Relaxed surfaces of Mg2CuZn3 (P63/mmc)

Miller indices refer to the conventional cell with roughly a = 5.1 Å, c = 16.6 Å. A slab's termination, or an adsorbate's site, needn't be the most stable one. Unless it was free, the lattice is the bulk crystal's, which may come from another functional.

A (20-23) slab (20 Cu, 40 Mg and 60 Zn atoms), relaxed in r2SCAN with the first 44 atoms held:
120
Lattice="5.0686 0 0 2.5343 35.6999 0 0 0 24.247" pbc="T T F"
Zn 2.534 15.421 10.22
Zn 3.801 33.271 10.22
Zn 6.336 33.271 10.22
Cu 2.534 35.445 10.296
Zn 1.268 1.966 10.39
Zn 3.801 1.966 10.39
Zn 5.069 19.816 10.391
Cu 5.069 8.535 10.636
Mg 2.534 12.48 10.627
Mg 2.534 4.61 10.652
Mg 5.069 16.903 10.808
Mg 2.534 21.27 10.967
Zn 5.069 6.091 11.24
Zn 3.801 23.941 11.24
Zn 6.336 23.941 11.24
Mg 5.069 26.613 11.513
Mg 2.534 30.98 11.672
Cu 5.069 3.648 11.844
Mg 2.534 7.573 11.828
Mg 5.069 35.403 11.853
Zn 1.268 10.216 12.09
Zn 3.801 10.216 12.09
Zn 2.534 28.067 12.089
Cu 5.069 12.438 12.184
Zn 1.267 14.612 12.26
Zn 3.801 14.612 12.26
Cu 2.534 16.785 12.336
Zn 5.069 32.462 12.26
Zn 5.069 1.156 12.431
Zn 3.802 19.007 12.43
Zn 6.335 19.007 12.43
Mg 5.069 21.65 12.692
Cu 2.534 25.575 12.676
Mg 5.069 29.52 12.667
Mg 2.534 33.943 12.848
Mg 2.534 2.61 13.007
Zn 1.267 5.282 13.28
Zn 3.801 5.282 13.28
Zn 2.534 23.132 13.28
Mg 5.069 7.953 13.553
Mg 2.534 12.321 13.712
Mg 5.069 16.743 13.893
Cu 2.534 20.688 13.884
Mg 5.069 24.613 13.868
Zn 3.739 25.647 7.238
Zn 6.398 25.647 7.238
Zn 2.534 7.983 7.26
Mg 2.534 28.211 7.498
Mg 5.069 9.184 7.727
Mg 5.069 32.594 7.664
Mg 5.069 1.271 7.874
Zn 1.284 11.864 7.925
Zn 3.785 11.864 7.925
Zn 5.069 29.77 7.918
Cu 2.534 5.146 8.053
Zn 1.246 16.197 8.107
Zn 3.823 16.197 8.107
Zn 2.534 34.077 8.062
Zn 2.534 2.74 8.223
Cu 2.534 13.973 8.262
Zn 3.769 20.616 8.348
Zn 6.369 20.616 8.348
Cu 5.069 18.326 8.432
Mg 2.534 23.227 8.501
Cu 5.069 27.261 8.563
Mg 2.534 31.152 8.559
Mg 5.069 35.517 8.747
Mg 5.069 4.233 8.768
Zn 5.069 24.692 9.142
Zn 1.247 6.913 9.151
Zn 3.821 6.913 9.151
Mg 2.534 9.591 9.524
Mg 5.069 13.937 9.516
Mg 2.534 18.356 9.665
Cu 5.069 22.286 9.794
Mg 2.534 26.224 9.845
Zn 5.069 11.035 10.019
Zn 3.804 28.898 10.043
Zn 6.333 28.898 10.043
Cu 5.069 31.089 10.179
Zn 2.534 9.367 14.113
Zn 3.812 27.236 14.152
Zn 6.325 27.236 14.152
Cu 2.534 29.466 14.181
Zn 5.069 13.764 14.315
Zn 3.793 31.628 14.313
Zn 6.344 31.628 14.313
Cu 5.069 33.819 14.373
Zn 1.268 0.304 14.455
Zn 3.801 0.304 14.455
Zn 2.534 18.165 14.471
Mg 5.069 3.033 14.787
Cu 2.534 6.86 14.805
Mg 5.069 10.851 14.838
Mg 2.534 15.28 15.024
Mg 5.069 19.672 15.008
Zn 2.534 4.394 15.432
Zn 3.806 22.267 15.449
Zn 6.331 22.267 15.449
Mg 2.534 24.961 15.745
Cu 2.534 1.996 15.844
Mg 5.069 6.025 15.849
Mg 5.069 29.4 15.781
Mg 2.534 33.751 15.959
Cu 2.534 10.874 16.072
Zn 1.237 8.591 16.162
Zn 3.832 8.591 16.162
Cu 5.069 15.238 16.26
Zn 5.069 26.52 16.328
Zn 1.292 13.003 16.417
Zn 3.777 13.003 16.417
Cu 5.069 24.127 16.411
Zn 2.534 30.808 16.452
Zn 1.24 17.371 16.569
Zn 3.829 17.371 16.569
Mg 2.534 19.976 16.627
Zn 5.069 35.217 16.622
Mg 2.534 27.949 16.654
Mg 5.069 32.342 16.843
Mg 5.069 0.944 16.95

A (11-22) slab (20 Cu, 40 Mg and 60 Zn atoms), relaxed in r2SCAN:
120
Lattice="8.7791 0 0 0 17.3482 0 0 0 26.4402" pbc="T T F"
Zn 3.686 2.747 7.273
Zn 0.686 11.377 7.275
Zn 4.375 15.998 7.332
Mg 4.317 8.639 7.749
Mg 0.1 0.023 7.753
Cu 2.845 0.449 7.914
Mg 5.769 0.983 7.923
Mg 7.426 9.579 7.903
Cu 1.575 9.115 7.982
Zn 2.148 15.436 8.216
Zn 6.567 15.556 8.25
Zn 1.403 2.485 8.335
Zn 2.171 6.805 8.293
Zn 6.69 6.893 8.319
Zn 2.993 11.161 8.317
Mg 5.765 4.056 8.725
Mg 7.408 12.69 8.733
Cu 2.862 4.451 9.007
Mg 0.031 4.916 9.014
Cu 1.5 13.1 9.01
Mg 4.351 13.594 8.988
Zn 7.977 2.168 9.412
Zn 5.187 10.832 9.408
Zn 4.393 6.4 9.524
Zn 8.77 15.09 9.461
Zn 3.593 2.099 9.698
Zn 0.785 10.766 9.704
Mg 0.023 7.938 10.039
Mg 4.385 16.67 10.124
Cu 5.841 8.409 10.185
Cu 7.304 17.097 10.163
Mg 1.451 0.231 10.388
Mg 2.948 8.895 10.403
Zn 6.604 6.059 10.743
Zn 6.57 14.754 10.714
Zn 5.856 1.769 10.768
Zn 2.19 6.077 10.789
Zn 7.307 10.414 10.762
Zn 2.192 14.771 10.751
Mg 2.96 11.928 11.237
Mg 1.422 3.25 11.252
Cu 7.308 3.743 11.399
Cu 5.853 12.424 11.362
Mg 4.386 4.182 11.536
Mg 8.777 12.868 11.52
Zn 3.675 1.375 12.047
Zn 8.046 1.382 11.969
Zn 8.776 5.703 12.002
Zn 0.709 10.038 12.044
Zn 5.119 10.071 11.976
Zn 4.393 14.39 11.976
Mg 4.397 7.225 12.485
Mg 8.771 15.907 12.458
Cu 1.467 7.664 12.605
Cu 2.928 16.35 12.591
Mg 7.314 8.174 12.761
Mg 5.865 16.855 12.77
Zn 1.445 1.005 13.22
Zn 2.194 5.333 13.237
Zn 6.585 5.348 13.235
Zn 2.937 9.679 13.22
Zn 2.194 14.025 13.204
Zn 6.585 14.011 13.205
Mg 5.865 2.503 13.67
Mg 7.314 11.184 13.679
Cu 2.928 3.009 13.849
Cu 1.467 11.695 13.835
Mg 8.771 3.451 13.982
Mg 4.397 12.133 13.955
Zn 3.675 0.635 14.393
Zn 0.709 9.32 14.396
Zn 8.776 13.655 14.438
Zn 8.046 0.628 14.471
Zn 4.393 4.968 14.464
Zn 5.119 9.287 14.464
Mg 8.777 6.49 14.92
Mg 4.386 15.176 14.905
Cu 7.308 15.615 15.041
Cu 5.853 6.934 15.078
Mg 2.96 7.43 15.203
Mg 1.422 16.108 15.188
Zn 5.856 0.241 15.672
Zn 2.192 4.587 15.689
Zn 6.57 4.605 15.726
Zn 7.307 8.944 15.678
Zn 2.19 13.281 15.651
Zn 6.604 13.299 15.697
Mg 2.948 10.463 16.037
Mg 1.451 1.779 16.052
Cu 7.304 2.262 16.277
Mg 4.385 2.688 16.316
Cu 5.841 10.95 16.255
Mg 0.023 11.42 16.401
Zn 0.785 8.592 16.736
Zn 3.593 17.259 16.742
Zn 4.393 12.958 16.916
Zn 8.77 4.268 16.98
Zn 5.187 8.526 17.032
Zn 7.977 17.19 17.028
Cu 1.5 6.258 17.43
Mg 0.031 14.442 17.426
Cu 2.862 14.908 17.433
Mg 4.351 5.764 17.452
Mg 7.408 6.668 17.707
Mg 5.765 15.302 17.716
Zn 2.993 8.197 18.123
Zn 6.69 12.465 18.121
Zn 2.171 12.553 18.147
Zn 1.403 16.873 18.105
Zn 6.567 3.802 18.19
Zn 2.148 3.922 18.224
Mg 5.769 1.027 18.517
Cu 2.845 1.561 18.526
Mg 7.426 9.779 18.537
Cu 1.575 10.243 18.458
Mg 0.1 1.987 18.688
Mg 4.317 10.719 18.691
Zn 4.375 3.36 19.108
Zn 0.686 7.981 19.165
Zn 3.686 16.611 19.167

A (11-21) slab (20 Cu, 40 Mg and 60 Zn atoms), relaxed in r2SCAN with the first 51 atoms held:
120
Lattice="8.7791 0 0 4.3896 16.7836 0 0 0 28.1005" pbc="T T F"
Zn 8.779 7.818 11.545
Zn 6.584 16.21 11.545
Zn 10.974 16.21 11.545
Mg 4.39 9.393 11.786
Cu 10.242 9.843 11.854
Mg 7.316 10.372 11.935
Zn 3.658 3.526 12.171
Zn 8.048 3.526 12.172
Zn 11.706 11.918 12.171
Mg 7.316 13.464 12.407
Cu 10.242 13.993 12.488
Mg 4.39 14.443 12.557
Zn 2.195 7.626 12.798
Zn 6.584 7.626 12.798
Zn 8.779 16.018 12.798
Mg 8.779 0.81 13.038
Cu 2.926 1.26 13.107
Mg 5.853 1.789 13.188
Zn 1.462 3.335 13.424
Zn 5.121 11.727 13.423
Zn 9.51 11.727 13.425
Mg 5.853 4.881 13.66
Cu 2.926 5.41 13.741
Mg 8.779 5.86 13.81
Zn 4.39 7.435 14.05
Zn 6.584 15.827 14.05
Zn 10.974 15.827 14.05
Mg 8.779 9.011 14.291
Cu 5.853 9.46 14.36
Mg 2.926 9.989 14.44
Zn 3.658 3.143 14.677
Zn 8.048 3.144 14.676
Zn 7.317 11.535 14.677
Mg 11.706 13.081 14.913
Cu 5.853 13.611 14.994
Mg 8.779 14.06 15.062
Zn 2.195 7.244 15.303
Zn 6.584 7.244 15.303
Zn 4.39 15.636 15.303
Mg 4.39 0.428 15.544
Cu 7.316 0.877 15.612
Mg 1.463 1.406 15.693
Zn 5.852 2.952 15.929
Zn 5.121 11.344 15.93
Zn 9.51 11.344 15.928
Mg 1.463 4.498 16.165
Cu 7.316 5.028 16.246
Mg 4.39 5.477 16.315
Zn 8.779 7.052 16.555
Zn 6.584 15.444 16.555
Zn 10.974 15.444 16.555
Zn 3.684 4.222 7.282
Zn 6.779 8.358 7.892
Zn 10.774 8.366 7.891
Zn 4.376 0.138 7.97
Mg 8.876 1.569 8.174
Mg 5.769 2.539 8.193
Cu 2.854 2.023 8.256
Zn 1.407 4.092 8.374
Mg 5.752 5.697 8.543
Zn 5.107 12.442 8.518
Cu 2.883 6.153 8.737
Mg 8.799 6.567 8.731
Zn 4.385 8.212 8.864
Zn 6.541 16.527 8.938
Zn 10.946 16.624 8.972
Mg 8.749 9.834 9.245
Mg 3.019 10.716 9.334
Cu 5.884 10.209 9.36
Zn 7.984 3.925 9.509
Zn 7.36 12.287 9.667
Zn 3.605 3.916 9.764
Mg 11.798 13.883 9.838
Cu 5.885 14.33 10.036
Mg 8.735 14.783 9.956
Zn 4.384 16.361 10.217
Zn 2.243 8.011 10.337
Zn 6.538 7.984 10.334
Mg 4.385 1.215 10.615
Cu 7.316 1.65 10.608
Mg 1.454 2.162 10.738
Zn 9.579 12.127 10.771
Zn 5.862 3.727 10.903
Zn 5.158 12.083 10.992
Mg 1.427 5.274 11.138
Cu 7.311 5.778 11.208
Mg 4.387 6.231 11.29
Mg 4.382 8.628 16.769
Cu 10.259 9.093 16.884
Mg 7.31 9.606 16.9
Zn 3.626 2.729 17.089
Zn 11.688 11.176 17.185
Zn 7.98 2.733 17.341
Mg 7.332 12.712 17.356
Cu 10.226 13.228 17.494
Mg 4.405 13.729 17.558
Zn 8.785 15.307 17.864
Zn 6.649 6.785 17.967
Zn 2.118 6.902 17.995
Mg 0.032 0.078 18.137
Cu 2.872 0.518 18.098
Mg 5.782 0.963 18.293
Zn 5.145 11.004 18.317
Zn 1.428 2.576 18.452
Cu 2.935 4.66 18.606
Zn 9.562 10.949 18.588
Mg 5.743 4.143 18.665
Mg 8.875 5.047 18.703
Zn 4.384 6.692 18.995
Zn 11.081 15.02 19.102
Zn 6.55 15.062 19.116
Mg 8.674 8.319 19.189
Cu 5.84 8.747 19.225
Mg 3.032 9.221 19.428
Zn 3.695 2.454 19.575
Zn 7.365 10.744 19.724
Cu 5.955 12.824 19.785
Mg 11.811 12.406 19.906
Mg 8.702 13.338 19.933
Zn 5.049 10.632 20.768

A (10-10) slab (8 Cu, 16 Mg and 24 Zn atoms), relaxed in r2SCAN:
48
Lattice="5.0686 0 0 0 16.5912 0 0 0 23.0991" pbc="T T F"
Zn 2.534 8.348 7.191
Mg 0 6.718 7.318
Mg 0 9.782 7.261
Zn 1.236 4.207 7.944
Zn 3.832 4.207 7.944
Zn 0 12.361 8.482
Mg 2.534 10.873 8.61
Mg 2.534 14.01 8.61
Cu 2.534 6.263 8.653
Cu 2.534 2.129 8.82
Zn 1.302 16.576 9.158
Zn 3.767 16.576 9.158
Zn 1.272 8.277 9.474
Zn 3.797 8.277 9.474
Mg 0 2.522 9.934
Cu 0 14.521 9.921
Zn 2.534 4.204 10.164
Mg 0 5.723 10.21
Cu 0 10.321 10.154
Zn 1.261 12.434 10.756
Zn 3.807 12.434 10.756
Zn 0 0 11.388
Mg 2.534 1.614 11.534
Mg 2.534 15.012 11.464
Mg 2.534 6.717 11.636
Mg 2.534 9.909 11.565
Zn 0 8.295 11.712
Zn 1.261 4.138 12.343
Zn 3.807 4.138 12.343
Cu 0 2.025 12.945
Zn 2.534 12.499 12.935
Mg 0 14.019 12.89
Cu 0 6.225 13.178
Mg 0 10.817 13.165
Zn 1.272 16.572 13.625
Zn 3.797 16.572 13.625
Zn 1.302 8.281 13.941
Zn 3.767 8.281 13.941
Cu 2.534 10.424 14.28
Cu 2.534 14.558 14.446
Mg 2.534 2.578 14.489
Mg 2.534 5.715 14.489
Zn 0 4.065 14.617
Zn 1.236 12.503 15.155
Zn 3.832 12.503 15.155
Mg 0 1.486 15.838
Mg 0 15.013 15.782
Zn 2.534 0.052 15.908

A (10-10) slab with H added as an adsorbate (16 Cu, 1 H, 32 Mg and 48 Zn atoms), relaxed in r2SCAN with the first 54 atoms held:
97
Lattice="10.1373 0 0 0 16.5912 0 0 0 23.0991" pbc="T T F"
Zn 2.534 8.348 5.941
Zn 7.603 8.348 5.941
Mg 0 9.782 6.011
Mg 5.069 9.782 6.011
Mg 0 6.718 6.068
Mg 5.069 6.718 6.068
Zn 1.236 4.207 6.694
Zn 3.832 4.207 6.694
Zn 6.305 4.207 6.694
Zn 8.901 4.207 6.694
Zn 0 12.361 7.232
Zn 5.069 12.361 7.232
Cu 2.534 6.263 7.403
Cu 7.603 6.263 7.403
Mg 2.534 10.873 7.36
Mg 7.603 10.873 7.36
Mg 2.534 14.01 7.36
Mg 7.603 14.01 7.36
Cu 2.534 2.129 7.57
Cu 7.603 2.129 7.57
Zn 1.302 16.576 7.908
Zn 3.767 16.576 7.908
Zn 6.371 16.576 7.908
Zn 8.835 16.576 7.908
Zn 1.272 8.277 8.224
Zn 3.797 8.277 8.224
Zn 6.34 8.277 8.224
Zn 8.866 8.277 8.224
Mg 0 2.522 8.684
Mg 5.069 2.522 8.684
Cu 0 14.521 8.671
Cu 5.069 14.521 8.671
Zn 2.534 4.204 8.914
Zn 7.603 4.204 8.914
Cu 0 10.321 8.904
Cu 5.069 10.321 8.904
Mg 0 5.723 8.96
Mg 5.069 5.723 8.96
Zn 1.261 12.434 9.506
Zn 3.807 12.434 9.506
Zn 6.33 12.434 9.506
Zn 8.876 12.434 9.506
Zn 0 0 10.138
Zn 5.069 0 10.138
Mg 2.534 15.012 10.214
Mg 7.603 15.012 10.214
Mg 2.534 1.614 10.284
Mg 7.603 1.614 10.284
Mg 2.534 9.909 10.315
Mg 7.603 9.909 10.315
Mg 2.534 6.717 10.386
Mg 7.603 6.717 10.386
Zn 0 8.295 10.462
Zn 5.069 8.295 10.462
Zn 1.258 4.127 11.086
Zn 3.81 4.127 11.086
Zn 6.327 4.13 11.086
Zn 8.879 4.13 11.086
Mg 0.009 13.999 11.641
Mg 5.06 13.999 11.641
Cu 0 2.014 11.702
Cu 5.068 2.014 11.702
Zn 2.534 12.498 11.667
Zn 7.603 12.5 11.681
Cu 0.001 6.22 11.932
Cu 5.068 6.22 11.932
Mg 0.003 10.824 11.898
Mg 5.066 10.824 11.898
Zn 1.272 16.554 12.364
Zn 3.797 16.554 12.364
Zn 6.34 16.554 12.368
Zn 8.866 16.554 12.368
Zn 1.301 8.279 12.673
Zn 3.767 8.279 12.673
Zn 6.374 8.276 12.673
Zn 8.832 8.276 12.673
Cu 7.603 10.414 13.022
Cu 2.534 10.414 13.101
Mg 2.534 2.564 13.221
Mg 7.603 2.568 13.22
Mg 2.534 5.697 13.214
Mg 7.603 5.706 13.222
Cu 2.534 14.535 13.161
Cu 7.603 14.543 13.187
Zn 0.002 4.06 13.355
Zn 5.067 4.06 13.355
Zn 1.226 12.499 13.936
Zn 3.843 12.499 13.936
Zn 6.312 12.478 13.908
Zn 8.894 12.478 13.908
Mg 0.005 14.985 14.52
Mg 5.064 14.985 14.52
Zn 2.534 0.023 14.644
Zn 7.603 0.036 14.65
Mg 0.003 1.478 14.558
Mg 5.065 1.478 14.558
H 2.534 11.312 14.559

A (10-10) slab with H added as an adsorbate (16 Cu, 1 H, 32 Mg and 48 Zn atoms), relaxed in r2SCAN with the first 54 atoms held:
97
Lattice="10.1373 0 0 0 16.5912 0 0 0 23.0991" pbc="T T F"
Zn 2.534 8.348 5.941
Zn 7.603 8.348 5.941
Mg 0 9.782 6.011
Mg 5.069 9.782 6.011
Mg 0 6.718 6.068
Mg 5.069 6.718 6.068
Zn 1.236 4.207 6.694
Zn 3.832 4.207 6.694
Zn 6.305 4.207 6.694
Zn 8.901 4.207 6.694
Zn 0 12.361 7.232
Zn 5.069 12.361 7.232
Cu 2.534 6.263 7.403
Cu 7.603 6.263 7.403
Mg 2.534 10.873 7.36
Mg 7.603 10.873 7.36
Mg 2.534 14.01 7.36
Mg 7.603 14.01 7.36
Cu 2.534 2.129 7.57
Cu 7.603 2.129 7.57
Zn 1.302 16.576 7.908
Zn 3.767 16.576 7.908
Zn 6.371 16.576 7.908
Zn 8.835 16.576 7.908
Zn 1.272 8.277 8.224
Zn 3.797 8.277 8.224
Zn 6.34 8.277 8.224
Zn 8.866 8.277 8.224
Mg 0 2.522 8.684
Mg 5.069 2.522 8.684
Cu 0 14.521 8.671
Cu 5.069 14.521 8.671
Zn 2.534 4.204 8.914
Zn 7.603 4.204 8.914
Cu 0 10.321 8.904
Cu 5.069 10.321 8.904
Mg 0 5.723 8.96
Mg 5.069 5.723 8.96
Zn 1.261 12.434 9.506
Zn 3.807 12.434 9.506
Zn 6.33 12.434 9.506
Zn 8.876 12.434 9.506
Zn 0 0 10.138
Zn 5.069 0 10.138
Mg 2.534 15.012 10.214
Mg 7.603 15.012 10.214
Mg 2.534 1.614 10.284
Mg 7.603 1.614 10.284
Mg 2.534 9.909 10.315
Mg 7.603 9.909 10.315
Mg 2.534 6.717 10.386
Mg 7.603 6.717 10.386
Zn 0 8.295 10.462
Zn 5.069 8.295 10.462
Zn 1.259 4.138 11.086
Zn 3.808 4.137 11.084
Zn 6.327 4.139 11.085
Zn 8.878 4.135 11.098
Mg 0.008 14.021 11.622
Mg 5.065 14.02 11.631
Cu 0.005 2.029 11.701
Cu 5.064 2.027 11.69
Zn 2.536 12.498 11.667
Zn 7.607 12.509 11.679
Cu 0.004 6.224 11.933
Cu 5.068 6.225 11.928
Mg -0.001 10.829 11.902
Mg 5.071 10.827 11.899
Zn 1.284 16.565 12.315
Zn 3.786 16.584 12.378
Zn 6.335 16.579 12.358
Zn 8.879 16.573 12.415
Zn 1.304 8.282 12.672
Zn 3.765 8.282 12.67
Zn 6.373 8.279 12.674
Zn 8.831 8.28 12.667
Cu 2.533 10.424 13.013
Cu 7.601 10.426 13.017
Cu 2.537 14.553 13.142
Mg 2.549 2.586 13.194
Mg 7.581 2.583 13.228
Mg 2.538 5.712 13.233
Mg 7.601 5.711 13.228
Cu 7.602 14.563 13.21
Zn 0.007 4.079 13.366
Zn 5.064 4.07 13.352
Zn 1.236 12.512 13.881
Zn 3.837 12.507 13.878
Zn 6.303 12.507 13.891
Zn 8.905 12.51 13.897
Mg 10.12 1.496 14.53
Mg 0.03 15.016 14.507
Mg 5.07 15.006 14.53
Zn 7.544 0.058 14.643
Mg 5.054 1.5 14.58
Zn 2.574 0.016 14.651
H 1.058 0.034 15.499

A (10-10) slab with H added as an adsorbate (16 Cu, 1 H, 32 Mg and 48 Zn atoms), relaxed in r2SCAN with the first 54 atoms held:
97
Lattice="10.1373 0 0 0 16.5912 0 0 0 23.0991" pbc="T T F"
Zn 2.534 8.348 5.941
Zn 7.603 8.348 5.941
Mg 0 9.782 6.011
Mg 5.069 9.782 6.011
Mg 0 6.718 6.068
Mg 5.069 6.718 6.068
Zn 1.236 4.207 6.694
Zn 3.832 4.207 6.694
Zn 6.305 4.207 6.694
Zn 8.901 4.207 6.694
Zn 0 12.361 7.232
Zn 5.069 12.361 7.232
Cu 2.534 6.263 7.403
Cu 7.603 6.263 7.403
Mg 2.534 10.873 7.36
Mg 7.603 10.873 7.36
Mg 2.534 14.01 7.36
Mg 7.603 14.01 7.36
Cu 2.534 2.129 7.57
Cu 7.603 2.129 7.57
Zn 1.302 16.576 7.908
Zn 3.767 16.576 7.908
Zn 6.371 16.576 7.908
Zn 8.835 16.576 7.908
Zn 1.272 8.277 8.224
Zn 3.797 8.277 8.224
Zn 6.34 8.277 8.224
Zn 8.866 8.277 8.224
Mg 0 2.522 8.684
Mg 5.069 2.522 8.684
Cu 0 14.521 8.671
Cu 5.069 14.521 8.671
Zn 2.534 4.204 8.914
Zn 7.603 4.204 8.914
Cu 0 10.321 8.904
Cu 5.069 10.321 8.904
Mg 0 5.723 8.96
Mg 5.069 5.723 8.96
Zn 1.261 12.434 9.506
Zn 3.807 12.434 9.506
Zn 6.33 12.434 9.506
Zn 8.876 12.434 9.506
Zn 0 0 10.138
Zn 5.069 0 10.138
Mg 2.534 15.012 10.214
Mg 7.603 15.012 10.214
Mg 2.534 1.614 10.284
Mg 7.603 1.614 10.284
Mg 2.534 9.909 10.315
Mg 7.603 9.909 10.315
Mg 2.534 6.717 10.386
Mg 7.603 6.717 10.386
Zn 0 8.295 10.462
Zn 5.069 8.295 10.462
Zn 1.257 4.122 11.078
Zn 3.812 4.122 11.078
Zn 6.33 4.133 11.089
Zn 8.876 4.133 11.089
Mg 0.003 14.017 11.626
Mg 5.066 14.017 11.626
Cu 5.071 2.022 11.696
Cu 10.135 2.022 11.696
Zn 2.534 12.47 11.681
Zn 7.603 12.507 11.671
Mg -0.001 10.836 11.882
Mg 5.07 10.836 11.882
Cu 5.076 6.212 11.953
Cu 10.13 6.212 11.953
Zn 1.272 16.569 12.362
Zn 3.797 16.569 12.362
Zn 6.342 16.568 12.361
Zn 8.864 16.568 12.361
Zn 1.279 8.246 12.645
Zn 3.789 8.246 12.645
Zn 6.379 8.282 12.677
Zn 8.827 8.282 12.677
Cu 2.534 10.421 13.032
Cu 7.603 10.429 13.012
Mg 2.534 2.559 13.221
Mg 7.603 2.571 13.226
Mg 2.534 5.648 13.201
Mg 7.603 5.71 13.235
Cu 2.534 14.552 13.167
Cu 7.603 14.557 13.189
Zn 0.002 4.054 13.353
Zn 5.066 4.054 13.353
H 2.534 9.004 13.857
Zn 1.227 12.516 13.878
Zn 3.842 12.516 13.878
Zn 6.305 12.503 13.888
Zn 8.901 12.503 13.888
Mg 0 15.007 14.517
Mg 5.069 15.007 14.517
Zn 2.534 0.037 14.641
Zn 7.603 0.045 14.647
Mg 0.001 1.481 14.569
Mg 5.068 1.481 14.569

A (10-10) slab with CH3 added as an adsorbate (1 C, 16 Cu, 3 H, 32 Mg and 48 Zn atoms), relaxed in r2SCAN with the first 54 atoms held:
100
Lattice="10.1373 0 0 0 16.5912 0 0 0 23.0991" pbc="T T F"
Zn 2.534 8.348 5.941
Zn 7.603 8.348 5.941
Mg 0 9.782 6.011
Mg 5.069 9.782 6.011
Mg 0 6.718 6.068
Mg 5.069 6.718 6.068
Zn 1.236 4.207 6.694
Zn 3.832 4.207 6.694
Zn 6.305 4.207 6.694
Zn 8.901 4.207 6.694
Zn 0 12.361 7.232
Zn 5.069 12.361 7.232
Cu 2.534 6.263 7.403
Cu 7.603 6.263 7.403
Mg 2.534 10.873 7.36
Mg 7.603 10.873 7.36
Mg 2.534 14.01 7.36
Mg 7.603 14.01 7.36
Cu 2.534 2.129 7.57
Cu 7.603 2.129 7.57
Zn 1.302 16.576 7.908
Zn 3.767 16.576 7.908
Zn 6.371 16.576 7.908
Zn 8.835 16.576 7.908
Zn 1.272 8.277 8.224
Zn 3.797 8.277 8.224
Zn 6.34 8.277 8.224
Zn 8.866 8.277 8.224
Mg 0 2.522 8.684
Mg 5.069 2.522 8.684
Cu 0 14.521 8.671
Cu 5.069 14.521 8.671
Zn 2.534 4.204 8.914
Zn 7.603 4.204 8.914
Cu 0 10.321 8.904
Cu 5.069 10.321 8.904
Mg 0 5.723 8.96
Mg 5.069 5.723 8.96
Zn 1.261 12.434 9.506
Zn 3.807 12.434 9.506
Zn 6.33 12.434 9.506
Zn 8.876 12.434 9.506
Zn 0 0 10.138
Zn 5.069 0 10.138
Mg 2.534 15.012 10.214
Mg 7.603 15.012 10.214
Mg 2.534 1.614 10.284
Mg 7.603 1.614 10.284
Mg 2.534 9.909 10.315
Mg 7.603 9.909 10.315
Mg 2.534 6.717 10.386
Mg 7.603 6.717 10.386
Zn 0 8.295 10.462
Zn 5.069 8.295 10.462
Zn 1.262 4.145 11.072
Zn 3.822 4.144 11.068
Zn 6.337 4.143 11.092
Zn 8.885 4.137 11.098
Mg 5.063 14.026 11.631
Mg 10.136 14.003 11.585
Cu 0.014 2.028 11.695
Cu 5.076 2.027 11.66
Zn 2.535 12.514 11.677
Zn 7.592 12.493 11.665
Cu 0.008 6.222 11.93
Cu 5.072 6.225 11.926
Mg 5.063 10.826 11.896
Mg 10.136 10.819 11.889
Zn 6.34 16.572 12.341
Zn 1.273 16.561 12.368
Zn 8.866 16.57 12.375
Zn 3.784 0.014 12.452
Zn 1.304 8.28 12.673
Zn 3.764 8.281 12.668
Zn 6.371 8.276 12.671
Zn 8.832 8.275 12.664
Cu 2.53 10.424 13.009
Cu 7.593 10.411 13.009
Mg 2.58 2.613 13.134
Mg 7.629 2.587 13.221
Mg 2.544 5.707 13.234
Mg 7.613 5.708 13.225
Cu 7.583 14.542 13.169
Cu 2.505 14.563 13.228
Zn 0.037 4.066 13.363
Zn 5.074 4.071 13.354
Zn 1.22 12.485 13.878
Zn 3.828 12.512 13.886
Zn 6.292 12.491 13.882
Zn 8.885 12.46 13.862
Mg 10.05 14.914 14.429
Mg 0.024 1.479 14.527
Mg 5.139 1.503 14.514
Mg 5.1 15.011 14.517
Zn 7.597 0.04 14.634
Zn 2.473 0.011 14.696
C 1.573 0.854 16.367
H 0.495 0.92 16.599
H 2.018 1.816 16.624
H 1.919 0.125 17.105
